Relaxed surfaces of KTiTe2 (P2/c)

Miller indices refer to the conventional cell with roughly a = 8.5 Å, b = 8.3 Å, c = 7.1 Å, beta = 106.3°. A slab's termination, or an adsorbate's site, needn't be the most stable one. Unless it was free, the lattice is the bulk crystal's, which may come from another functional.

A (10-1) slab (8 K, 16 Te and 8 Ti atoms, net moment 8 μB), relaxed in r2SCAN:
32
Lattice="8.3435 0 0 0 9.4336 0 0 0 25.3305" pbc="T T F"
Te 3.179 3.698 7.643
K 1.05 0.8 7.704
K 5.281 0.79 7.716
Te 7.326 3.755 7.685
Te 3.169 7.44 8.221
Te 7.335 7.381 8.261
Ti 1.133 5.465 8.451
Ti 5.192 5.483 8.472
K 3.186 2.619 10.917
K 7.346 2.629 10.925
Te 1.106 5.392 11.13
Te 5.259 5.39 11.141
Ti 3.193 7.37 11.106
Ti 7.359 7.407 11.164
Te 1.095 9.324 11.283
Te 5.252 9.312 11.295
Te 3.092 7.313 14.036
Te 7.248 7.301 14.048
Te 3.085 1.801 14.19
Te 7.238 1.799 14.201
Ti 0.984 9.217 14.166
Ti 5.151 9.255 14.224
K 0.997 4.562 14.406
K 5.158 4.572 14.414
Ti 3.151 1.709 16.859
Ti 7.211 1.726 16.879
Te 1.008 9.243 17.07
Te 5.175 9.185 17.109
Te 1.017 3.437 17.645
K 3.062 6.401 17.615
K 7.293 6.392 17.626
Te 5.165 3.493 17.688

A (010) slab (8 K, 16 Te and 8 Ti atoms, net moment 8 μB), relaxed in r2SCAN:
32
Lattice="7.1427 0 0 2.3938 8.1511 0 0 0 30.2967" pbc="T T F"
K 1.786 0 7.364
Te 4.483 2.744 7.593
Te 8.625 5.407 7.593
Ti 6.554 4.076 8.572
K 5.357 0 9.649
Ti 2.983 4.076 9.764
Te 0.736 2.294 10.01
Te 5.23 5.857 10.01
Te 4.192 2.507 11.911
Ti 6.554 4.076 11.916
Te 1.773 5.644 11.911
K 1.786 0 12.206
K 5.357 0 14.038
Ti 2.983 4.076 14.02
Te 7.718 2.552 14.105
Te 5.39 5.599 14.105
Te 4.146 2.552 16.192
Te 1.819 5.599 16.192
K 1.786 0 16.259
Ti 6.554 4.076 16.277
K 5.357 0 18.09
Te 7.764 2.507 18.386
Ti 2.983 4.076 18.38
Te 5.344 5.644 18.386
Te 4.307 2.294 20.287
Te 8.801 5.857 20.287
Ti 6.554 4.076 20.533
K 1.786 0 20.648
Ti 2.983 4.076 21.725
Te 0.912 2.744 22.704
Te 5.053 5.407 22.704
K 5.357 0 22.932
